Relaxed crystal structures

Dy6RuCd5 (Cmmm), relaxed in r2SCAN:
{"group": "Cmmm", "cell": {"a": 5.141, "b": 15.402, "c": 7.408}, "sites": [["Dy", "4k", 0, 0, 0.2292], ["Dy", "8n", 0, 0.3454, 0.2374], ["Ru", "2b", 0.5, 0, 0], ["Cd", "2c", 0.5, 0, 0.5], ["Cd", "4i", 0, 0.1768, 0], ["Cd", "4j", 0, 0.1708, 0.5]]}

Dy4Cd (I4/mmm), relaxed in r2SCAN:
{"group": "I4/mmm", "cell": {"a": 3.627, "c": 22.266}, "sites": [["Dy", "4e", 0, 0, 0.1969], ["Dy", "4e", 0, 0, 0.4111], ["Cd", "2a", 0, 0, 0]]}

Dy4Cd (I4/mmm), relaxed in PBEsol:
{"group": "I4/mmm", "cell": {"a": 3.492, "c": 22.694}, "sites": [["Dy", "4e", 0, 0, 0.1966], ["Dy", "4e", 0, 0, 0.4103], ["Cd", "2a", 0, 0, 0]]}

Dy5Cd (C2/m), relaxed in r2SCAN:
{"group": "C2/m", "cell": {"a": 12.26, "b": 3.735, "c": 8.458, "beta": 112.46}, "sites": [["Dy", "2a", 0, 0, 0], ["Dy", "4i", 0.3302, 0, 0.1932], ["Dy", "4i", 0.3538, 0, 0.6433], ["Cd", "2c", 0, 0, 0.5]]}

DyCd4 (Imma), relaxed in r2SCAN:
{"group": "Imma", "cell": {"a": 4.84, "b": 6.542, "c": 14.544}, "sites": [["Dy", "4e", 0, 0.25, 0.3967], ["Cd", "4a", 0, 0, 0], ["Cd", "4e", 0, 0.25, 0.6158], ["Cd", "8h", 0, 0.0075, 0.1982]]}

Dy2RuCd2 (I4/mmm), relaxed in r2SCAN:
{"group": "I4/mmm", "cell": {"a": 3.401, "c": 19.362}, "sites": [["Dy", "4e", 0, 0, 0.4151], ["Ru", "2a", 0, 0, 0], ["Cd", "4e", 0, 0, 0.2041]]}

Dy2Cd3 (Cmcm), relaxed in r2SCAN:
{"group": "Cmcm", "cell": {"a": 3.553, "b": 29.029, "c": 4.853}, "sites": [["Dy", "4c", 0, 0.0744, 0.25], ["Dy", "4c", 0, 0.7863, 0.25], ["Cd", "4c", 0, 0.3796, 0.25], ["Cd", "4c", 0, 0.4763, 0.25], ["Cd", "4c", 0, 0.6746, 0.25]]}

DyCd3 (Cmcm), relaxed in r2SCAN:
{"group": "Cmcm", "cell": {"a": 7.039, "b": 10.879, "c": 4.83}, "sites": [["Dy", "4c", 0, 0.1376, 0.25], ["Cd", "4c", 0, 0.6743, 0.25], ["Cd", "8g", 0.2157, 0.4067, 0.25]]}

Dy3Cd5 (Cmmm), relaxed in r2SCAN:
{"group": "Cmmm", "cell": {"a": 7.516, "b": 10.329, "c": 5.04}, "sites": [["Dy", "2a", 0, 0, 0], ["Dy", "4j", 0, 0.2681, 0.5], ["Cd", "2b", 0.5, 0, 0], ["Cd", "4e", 0.25, 0.25, 0], ["Cd", "4h", 0.2426, 0, 0.5]]}

Dy2Cd7 (P-3m1), relaxed in r2SCAN:
{"group": "P-3m1", "cell": {"a": 4.978, "c": 9.46}, "sites": [["Dy", "2d", "1/3", "2/3", 0.2141], ["Cd", "1a", 0, 0, 0], ["Cd", "2c", 0, 0, 0.3413], ["Cd", "2d", "1/3", "2/3", 0.5674], ["Cd", "2d", "1/3", "2/3", 0.8921]]}

DyCd5 (Cmmm), relaxed in r2SCAN:
{"group": "Cmmm", "cell": {"a": 4.552, "b": 12.749, "c": 4.679}, "sites": [["Dy", "2a", 0, 0, 0], ["Cd", "2c", 0.5, 0, 0.5], ["Cd", "4i", 0, 0.3239, 0], ["Cd", "4j", 0, 0.1662, 0.5]]}

DyCd8 (I4/mmm), relaxed in r2SCAN:
{"group": "I4/mmm", "cell": {"a": 9.343, "c": 4.564}, "sites": [["Dy", "2a", 0, 0, 0], ["Cd", "8h", 0.3285, 0.3285, 0], ["Cd", "8i", 0.338, 0, 0]]}

Dy5Cd (Cmmm), relaxed in r2SCAN:
{"group": "Cmmm", "cell": {"a": 4.82, "b": 15.084, "c": 4.809}, "sites": [["Cd", "2a", 0, 0, 0], ["Dy", "2c", 0.5, 0, 0.5], ["Dy", "4i", 0, 0.3389, 0], ["Dy", "4j", 0, 0.1685, 0.5]]}
